Relaxed point defects in NaO4Sr3Tl (R-3m)

Each is one defect in a periodic cell, named by the atoms that it adds and removes. Nearby atoms may have rearranged, and its site needn't be the most stable one. Unless it was free, the lattice is the bulk crystal's, which may come from another functional.

Tl in place of one Na atom (Na15O64Sr48Tl17, charge +1, atomic moments summing to 0.8 μB), relaxed in r2SCAN+rVV10:
144
Lattice="7.3006 -6.3225 0 7.3006 6.3225 0 -1.8252 1.0538 27.1013" pbc="T T T"
Na 7.295 -2.104 0.815
Na 10.94 -2.103 0.814
Na 5.482 1.057 0.824
Na 9.134 1.053 0.816
Na 12.785 1.054 0.823
Na 3.717 -2.152 0.919
Na 1.834 1.134 0.923
Na 7.233 4.18 0.914
O 7.291 -4.205 1.678
O 1.824 -1.051 1.718
O 9.119 -1.054 1.667
O 5.482 -1.044 1.678
O 12.761 -1.046 1.676
O 3.667 2.12 1.679
O 7.305 2.097 1.675
O 10.954 2.092 1.678
Sr 5.491 -3.164 3.186
Sr 9.122 -3.136 3.184
Sr -0.03 0.019 3.2
Sr 3.678 0.018 3.2
Sr 7.304 0 3.16
Sr 10.946 -0.002 3.161
Sr 9.123 3.127 3.196
Sr 5.461 3.161 3.184
O 3.648 -2.106 4.62
O 7.3 -2.101 4.638
O 10.946 -2.104 4.634
O 1.823 1.058 4.618
O 5.473 1.058 4.634
O 9.123 1.057 4.636
O 12.773 1.057 4.634
O 7.301 4.221 4.623
Sr 7.301 -4.209 6.14
Sr 1.826 -1.048 6.132
Sr 5.474 -1.049 6.14
Sr 9.126 -1.046 6.139
Sr 3.645 2.114 6.141
Sr 7.293 2.107 6.139
Sr 10.953 2.107 6.141
Sr 5.466 5.273 6.14
O 5.475 -3.156 7.596
O 9.122 -3.159 7.599
O -0.001 0.004 7.593
O 3.646 0.006 7.596
O 7.297 0.004 7.597
O 10.949 0.005 7.6
O 5.472 3.167 7.596
O 9.122 3.167 7.59
Sr 3.648 -2.102 9.089
Sr 7.3 -2.1 9.095
Sr 10.948 -2.101 9.093
Sr 1.823 1.057 9.095
Sr 5.475 1.06 9.092
Sr 9.124 1.061 9.09
Sr 12.775 1.06 9.092
Sr 7.3 4.221 9.091
O 7.299 -4.209 10.486
O 1.825 -1.05 10.487
O 5.473 -1.048 10.486
O 9.125 -1.046 10.487
O 3.65 2.114 10.486
O 7.3 2.114 10.485
O 10.95 2.114 10.485
O 5.476 5.274 10.486
Tl 5.476 -3.153 11.988
Tl 9.126 -3.155 11.988
Tl 0.002 0.009 11.988
Tl 3.652 0.009 11.988
Tl 7.302 0.009 11.988
Tl 10.953 0.011 11.988
Tl 5.478 3.17 11.988
Tl 9.127 3.17 11.987
Tl 3.647 -2.121 15.1
Tl 7.296 -2.123 15.098
Tl 1.821 1.045 15.096
Tl 5.471 1.045 15.094
Tl 9.123 1.045 15.093
Tl 12.773 1.046 15.096
Tl 3.647 4.202 15.1
Tl 7.296 4.204 15.096
O 7.3 -4.225 16.617
O 1.821 -1.057 16.61
O 5.474 -1.059 16.61
O 9.125 -1.06 16.609
O 3.649 2.097 16.614
O 7.3 2.098 16.612
O 10.949 2.097 16.614
O 5.478 5.265 16.61
Sr 5.473 -3.165 17.991
Sr -0.001 -0.01 17.998
Sr 3.649 -0.013 17.992
Sr 7.3 -0.012 17.992
Sr 10.953 -0.013 17.992
Sr 1.827 3.158 17.993
Sr 5.475 3.159 17.988
Sr 9.126 3.159 17.989
O 3.652 -2.112 19.505
O 7.301 -2.114 19.503
O 1.828 1.049 19.505
O 5.476 1.048 19.502
O 9.128 1.047 19.5
O 12.776 1.052 19.508
O 3.654 4.211 19.505
O 7.302 4.203 19.507
Sr 7.305 -4.214 20.946
Sr 1.828 -1.061 20.945
Sr 3.66 2.108 20.943
Sr 7.304 2.087 20.948
Sr 10.941 2.108 20.945
Sr 5.477 5.263 20.946
Sr 5.479 -1.058 20.957
Sr 9.125 -1.059 20.954
O 5.479 -3.165 22.471
O 0.004 0 22.489
O 3.654 -0.003 22.464
O 7.304 -0.006 22.473
O 10.951 -0.004 22.464
O 1.827 3.161 22.474
O 5.475 3.153 22.467
O 9.13 3.155 22.47
Sr 3.679 -2.117 23.922
Sr 7.301 -2.069 23.928
Sr 5.48 1.046 23.945
Sr 9.125 1.046 23.947
Sr 1.874 1.073 23.86
Sr 12.73 1.072 23.861
Sr 3.628 4.206 23.921
Sr 7.302 4.158 23.86
O 1.85 -1.066 25.404
O 5.469 -1.061 25.432
O 9.126 -1.062 25.431
O 0.004 2.131 25.4
O 3.647 2.112 25.42
O 7.305 2.12 25.423
O 10.962 2.107 25.422
O 5.454 5.258 25.405
Na 5.468 -3.162 26.318
Tl 0.002 0.001 26.324
Na 3.658 0.023 26.317
Na 7.292 0.003 26.314
Na 10.933 0.011 26.317
Na 9.129 3.147 26.315
Na 1.842 3.163 26.318
Na 5.484 3.15 26.314

Tl in place of one Sr atom (Na16O64Sr47Tl17, charge +1), relaxed in r2SCAN+rVV10:
144
Lattice="7.3006 -6.3225 0 7.3006 6.3225 0 -1.8252 1.0538 27.1013" pbc="T T T"
Na 3.617 -2.095 0.781
Na 7.3 -2.134 0.784
Na 10.986 -2.086 0.78
Na 5.489 1.05 0.775
Na 9.125 1.045 0.774
Na 1.831 1.056 0.791
Na 12.788 1.058 0.793
Na 7.296 4.226 0.793
O 7.306 -4.315 1.721
O 5.462 -1.072 1.659
O 9.138 -1.073 1.659
O 1.739 -0.998 1.721
O 12.861 -0.993 1.722
O 3.666 2.124 1.662
O 7.303 2.115 1.664
O 10.942 2.119 1.662
Sr 5.472 -3.166 3.129
Sr 9.128 -3.162 3.128
Tl 0.001 0.006 3.139
Sr 3.65 0.006 3.128
Sr 7.304 0.002 3.119
Sr 10.95 0.007 3.131
Sr 5.484 3.168 3.126
Sr 9.117 3.166 3.124
O 1.728 0.999 4.515
O 12.874 0.999 4.517
O 7.301 4.339 4.517
O 3.654 -2.114 4.589
O 7.297 -2.108 4.587
O 10.946 -2.114 4.589
O 5.467 1.074 4.593
O 9.131 1.076 4.598
Sr 7.299 -4.214 6.087
Sr 5.472 -1.052 6.09
Sr 9.124 -1.056 6.084
Sr 1.824 -1.043 6.084
Sr 3.665 2.124 6.101
Sr 7.294 2.092 6.099
Sr 10.939 2.125 6.103
Sr 5.475 5.28 6.084
O 5.472 -3.165 7.528
O 9.127 -3.167 7.528
O -0.001 -0.001 7.54
O 3.638 0.017 7.527
O 7.3 0.02 7.532
O 10.955 0.015 7.526
O 5.475 3.166 7.518
O 9.12 3.164 7.515
Sr 3.647 -2.098 9.054
Sr 7.301 -2.103 9.053
Sr 10.953 -2.098 9.056
Sr 1.82 1.06 9.061
Sr 5.476 1.06 9.059
Sr 9.125 1.062 9.062
Sr 12.779 1.059 9.058
Sr 7.301 4.222 9.059
O 7.3 -4.204 10.433
O 1.824 -1.052 10.429
O 5.475 -1.049 10.421
O 9.127 -1.049 10.42
O 3.652 2.117 10.427
O 7.3 2.114 10.427
O 10.952 2.117 10.427
O 5.477 5.271 10.429
Tl 5.478 -3.15 11.958
Tl 9.13 -3.151 11.956
Tl 0.003 0.007 11.96
Tl 3.654 0.007 11.956
Tl 7.304 0.007 11.952
Tl 10.953 0.007 11.956
Tl 5.478 3.169 11.957
Tl 9.128 3.168 11.957
Tl 1.82 1.042 15.15
Tl 9.121 1.041 15.15
Tl 3.646 -2.119 15.151
Tl 7.295 -2.119 15.15
Tl 5.471 1.043 15.151
Tl 12.771 1.043 15.151
Tl 3.647 4.204 15.15
Tl 7.295 4.204 15.15
O 7.3 -4.226 16.646
O 1.824 -1.063 16.647
O 5.474 -1.063 16.646
O 9.125 -1.063 16.647
O 3.648 2.097 16.646
O 7.3 2.097 16.646
O 10.949 2.097 16.647
O 5.474 5.26 16.646
Sr 5.476 -3.171 18.051
Sr -0.002 -0.01 18.053
Sr 3.652 -0.01 18.053
Sr 7.299 -0.009 18.054
Sr 10.953 -0.011 18.053
Sr 1.825 3.153 18.054
Sr 5.476 3.151 18.051
Sr 9.125 3.153 18.055
O 3.655 -2.117 19.542
O 7.301 -2.117 19.543
O 1.828 1.045 19.539
O 5.477 1.049 19.544
O 9.13 1.045 19.539
O 12.778 1.049 19.545
O 3.654 4.205 19.542
O 7.301 4.206 19.543
Sr 7.312 -4.221 21.015
Sr 1.828 -1.061 21.015
Sr 5.478 -1.059 21.021
Sr 9.128 -1.06 21.015
Sr 3.646 2.1 21.019
Sr 7.31 2.098 21.016
Sr 10.944 2.103 21.017
Sr 5.477 5.261 21.016
O 5.48 -3.167 22.513
O 0.004 -0.007 22.514
O 3.652 -0.008 22.519
O 7.305 -0.009 22.519
O 10.954 -0.006 22.514
O 1.827 3.161 22.519
O 5.48 3.151 22.51
O 9.128 3.161 22.518
Sr 3.654 -2.111 23.978
Sr 7.305 -2.11 23.977
Sr 5.478 1.048 23.983
Sr 12.78 1.05 23.957
Sr 1.83 1.053 23.977
Sr 9.127 1.053 23.977
Sr 3.661 4.208 23.977
Sr 7.298 4.207 23.976
O 1.814 -1.052 25.484
O 5.477 -1.069 25.488
O 9.142 -1.049 25.485
O 0.009 2.107 25.474
O 3.657 2.103 25.47
O 7.305 2.102 25.469
O 10.957 2.11 25.473
O 5.476 5.269 25.472
Na 5.485 -3.182 26.285
Na -0.019 0.005 26.281
Na 3.645 -0.006 26.314
Na 7.301 -0.008 26.313
Na 10.971 0.017 26.283
Na 1.835 3.163 26.314
Na 5.483 3.163 26.313
Na 9.132 3.16 26.314

Tl in place of one Sr atom (Na16O64Sr47Tl17, charge -1), relaxed in r2SCAN+rVV10:
144
Lattice="7.3006 -6.3225 0 7.3006 6.3225 0 -1.8252 1.0538 27.1013" pbc="T T T"
Na 3.752 -2.166 0.765
Na 10.847 -2.171 0.764
Na 7.299 -2.003 0.762
Na 5.467 1.088 0.806
Na 9.145 1.078 0.813
Na 7.293 4.294 0.85
Na 1.743 0.988 0.851
Na 12.874 0.989 0.854
O 7.307 -4.047 1.533
O 1.965 -1.159 1.531
O 12.627 -1.157 1.532
O 7.303 2.131 1.649
O 5.486 -1.014 1.658
O 9.115 -1.02 1.66
O 3.606 2.075 1.652
O 11 2.076 1.653
Sr 5.503 -3.188 3.118
Sr 9.102 -3.188 3.12
Sr 3.616 -0.008 3.115
Sr 7.299 0.013 3.14
Sr 10.985 -0.008 3.115
Sr 5.476 3.189 3.12
Sr 9.123 3.19 3.121
Tl 0.003 -0.006 3.206
O 3.636 -2.094 4.62
O 7.301 -2.112 4.627
O 10.969 -2.093 4.619
O 5.475 1.044 4.622
O 9.119 1.041 4.622
O 1.938 1.135 4.734
O 12.658 1.134 4.735
O 7.301 4.075 4.721
Sr 7.299 -4.224 6.072
Sr 5.463 -1.058 6.076
Sr 9.141 -1.062 6.077
Sr 1.808 -1.039 6.065
Sr 3.687 2.13 6.103
Sr 7.298 2.08 6.108
Sr 10.908 2.13 6.103
Sr 5.494 5.283 6.068
O 5.473 -3.145 7.606
O 9.125 -3.148 7.607
O 0 0.008 7.587
O 3.659 -0.005 7.607
O 7.302 -0.019 7.608
O 10.941 -0.004 7.605
O 5.481 3.17 7.628
O 9.114 3.172 7.627
Sr 1.826 1.062 9.039
Sr 12.776 1.062 9.038
Sr 7.3 4.226 9.048
Sr 3.646 -2.101 9.056
Sr 7.302 -2.11 9.052
Sr 10.953 -2.099 9.054
Sr 5.476 1.053 9.064
Sr 9.128 1.055 9.064
O 7.301 -4.219 10.475
O 5.478 -1.052 10.49
O 9.126 -1.051 10.49
O 1.825 -1.039 10.481
O 3.649 2.11 10.48
O 7.301 2.115 10.485
O 10.956 2.109 10.481
O 5.476 5.283 10.482
Tl 5.481 -3.159 11.964
Tl 9.127 -3.159 11.962
Tl 0.004 0.011 11.96
Tl 3.648 0.007 11.965
Tl 7.304 0.002 11.97
Tl 10.959 0.007 11.967
Tl 5.478 3.171 11.963
Tl 9.129 3.171 11.961
Tl 3.647 -2.117 15.127
Tl 7.297 -2.118 15.127
Tl 1.82 1.046 15.126
Tl 5.471 1.047 15.126
Tl 9.123 1.046 15.126
Tl 12.773 1.045 15.125
Tl 3.646 4.206 15.127
Tl 7.298 4.206 15.125
O 7.299 -4.222 16.639
O 1.824 -1.06 16.636
O 5.475 -1.059 16.636
O 9.125 -1.059 16.636
O 3.649 2.101 16.639
O 7.3 2.101 16.639
O 10.95 2.1 16.64
O 5.475 5.263 16.636
Sr 5.476 -3.165 18.038
Sr -0.001 -0.009 18.041
Sr 3.65 -0.009 18.039
Sr 7.3 -0.009 18.04
Sr 10.952 -0.01 18.041
Sr 1.825 3.157 18.038
Sr 5.476 3.159 18.038
Sr 9.126 3.157 18.038
O 3.653 -2.115 19.515
O 7.304 -2.115 19.515
O 1.827 1.05 19.511
O 5.477 1.052 19.51
O 9.127 1.05 19.511
O 12.778 1.05 19.512
O 3.653 4.207 19.516
O 7.303 4.208 19.516
Sr 7.3 -4.224 21.006
Sr 1.829 -1.055 21.001
Sr 5.479 -1.052 21
Sr 9.129 -1.056 21.001
Sr 3.651 2.101 21.004
Sr 7.303 2.101 21.004
Sr 10.955 2.098 21.006
Sr 5.478 5.271 21.008
O 5.477 -3.162 22.456
O 0.012 -0.008 22.469
O 3.656 -0.001 22.47
O 7.304 -0.001 22.469
O 10.947 -0.008 22.468
O 1.826 3.156 22.464
O 5.478 3.164 22.466
O 9.129 3.156 22.465
Sr 3.661 -2.113 23.967
Sr 7.296 -2.115 23.965
Sr 12.777 1.048 23.984
Sr 1.825 1.052 23.963
Sr 5.479 1.069 23.968
Sr 9.131 1.052 23.962
Sr 3.646 4.209 23.976
Sr 7.311 4.21 23.978
O 1.86 -1.072 25.408
O 9.094 -1.076 25.404
O 5.481 -1.017 25.407
O -0.01 2.091 25.412
O 3.652 2.12 25.434
O 7.311 2.12 25.436
O 10.966 2.092 25.413
O 5.474 5.272 25.412
Na 5.479 -3.117 26.313
Na 0.033 -0.035 26.313
Na 3.649 0.029 26.313
Na 7.31 0.029 26.313
Na 10.906 -0.034 26.313
Na 1.789 3.124 26.33
Na 9.171 3.126 26.333
Na 5.484 3.196 26.343
